Relaxed crystal structures

Fe2Mo2O9 (Immm), relaxed in r2SCAN+U:
{"group": "Immm", "cell": {"a": 6.889, "b": 6.328, "c": 13.511}, "sites": [["Fe", "4i", 0, 0, 0.1309], ["Mo", "4j", 0.5, 0, 0.2237], ["O", "2a", 0, 0, 0], ["O", "8m", 0.2928, 0, 0.1484], ["O", "8l", 0, 0.2707, 0.2011]]}

Fe2Cr2O9 (C2/m), relaxed in r2SCAN+U:
{"group": "C2/m", "cell": {"a": 14.43, "b": 6.129, "c": 6.622, "beta": 115.66}, "sites": [["Fe", "4i", 0.1351, 0, 0.1551], ["Cr", "4i", 0.2245, 0, 0.7216], ["O", "2a", 0, 0, 0], ["O", "4i", 0.1366, 0, 0.4626], ["O", "4i", 0.1686, 0, 0.8882], ["O", "8j", 0.2035, 0.2811, 0.2357]]}

Fe2Mo3O12 (Pm), relaxed in r2SCAN+U:
{"group": "Pm", "cell": {"a": 6.859, "b": 5.809, "c": 8.669, "beta": 100.62}, "sites": [["Fe", "1a", 0, 0, 0], ["Fe", "1b", 0.4152, 0.5, 0.5987], ["Mo", "1a", 0.4765, 0, 0.8651], ["Mo", "1b", 0.937, 0.5, 0.7135], ["Mo", "1b", 0.2068, 0.5, 0.1844], ["O", "1a", 0.2874, 0, -0.025], ["O", "1a", 0.7076, 0, -0.0071], ["O", "2c", 0.4545, 0.2417, 0.7385], ["O", "2c", 0.9568, 0.2501, 0.83], ["O", "1b", 0.1259, 0.5, 0.5988], ["O", "1b", 0.7023, 0.5, 0.5885], ["O", "2c", 0.0565, 0.2471, 0.1553], ["O", "1b", 0.3579, 0.5, 0.3784], ["O", "1b", 0.3578, 0.5, 0.0491]]}

Fe2Mo3O12 (Imm2), relaxed in r2SCAN+U:
{"group": "Imm2", "cell": {"a": 19.673, "b": 6.268, "c": 6.894}, "sites": [["Fe", "4c", 0.1693, 0, 0], ["Mo", "2a", 0, 0, 0.1617], ["Mo", "4c", 0.2289, 0, 0.5015], ["O", "4d", 0, 0.2182, 0.3067], ["O", "4c", 0.0774, 0, 0.0062], ["O", "4c", 0.1777, 0, 0.2936], ["O", "4c", 0.1775, 0, 0.7092], ["O", "8e", 0.2196, 0.268, 0.0015]]}

Fe2Mo3O12 (Imm2), relaxed in r2SCAN+U:
{"group": "Imm2", "cell": {"a": 5.789, "b": 13.198, "c": 6.829}, "sites": [["Fe", "4d", 0, 0.3805, 0], ["Mo", "2a", 0, 0, 0.3305], ["Mo", "4d", 0, 0.2986, 0.4964], ["O", "4c", 0.2717, 0, 0.4808], ["O", "4d", 0, 0.1033, 0.1826], ["O", "4d", 0, 0.3745, 0.7075], ["O", "4d", 0, 0.3787, 0.2882], ["O", "8e", 0.2457, 0.2197, 0.4996]]}

Fe2W3O12 (Pm), relaxed in r2SCAN+U:
{"group": "Pm", "cell": {"a": 6.871, "b": 5.829, "c": 8.644, "beta": 100.1}, "sites": [["Fe", "1a", 0, 0, 0], ["Fe", "1b", 0.4215, 0.5, 0.596], ["W", "1a", 0.4788, 0, 0.8631], ["W", "1b", 0.9405, 0.5, 0.7122], ["W", "1b", 0.209, 0.5, 0.1824], ["O", "1a", 0.2852, 0, 0.9718], ["O", "1a", 0.7087, 0, 0.9934], ["O", "2c", 0.4597, 0.2417, 0.7353], ["O", "2c", 0.9567, 0.2495, 0.8294], ["O", "1b", 0.1328, 0.5, 0.5978], ["O", "1b", 0.7072, 0.5, 0.5844], ["O", "2c", 0.0579, 0.2471, 0.1553], ["O", "1b", 0.3636, 0.5, 0.375], ["O", "1b", 0.3585, 0.5, 0.0419]]}

Fe2Mo3O12 (Pm), relaxed in PBE+U:
{"group": "Pm", "cell": {"a": 6.945, "b": 5.855, "c": 9.199, "beta": 103.69}, "sites": [["Fe", "1a", 0, 0, 0], ["Fe", "1b", 0.3826, 0.5, 0.6128], ["Mo", "1a", 0.4631, 0, 0.8695], ["Mo", "1b", 0.9153, 0.5, 0.7232], ["Mo", "1b", 0.2055, 0.5, 0.2016], ["O", "1a", 0.2877, 0, 0.9796], ["O", "1a", 0.7046, 0, 0.9869], ["O", "2c", 0.428, 0.2424, 0.7488], ["O", "2c", 0.9487, 0.2512, 0.8354], ["O", "1b", 0.0922, 0.5, 0.6108], ["O", "1b", 0.6702, 0.5, 0.6071], ["O", "2c", 0.0586, 0.2471, 0.1493], ["O", "1b", 0.3139, 0.5, 0.4018], ["O", "1b", 0.3898, 0.5, 0.1074]]}
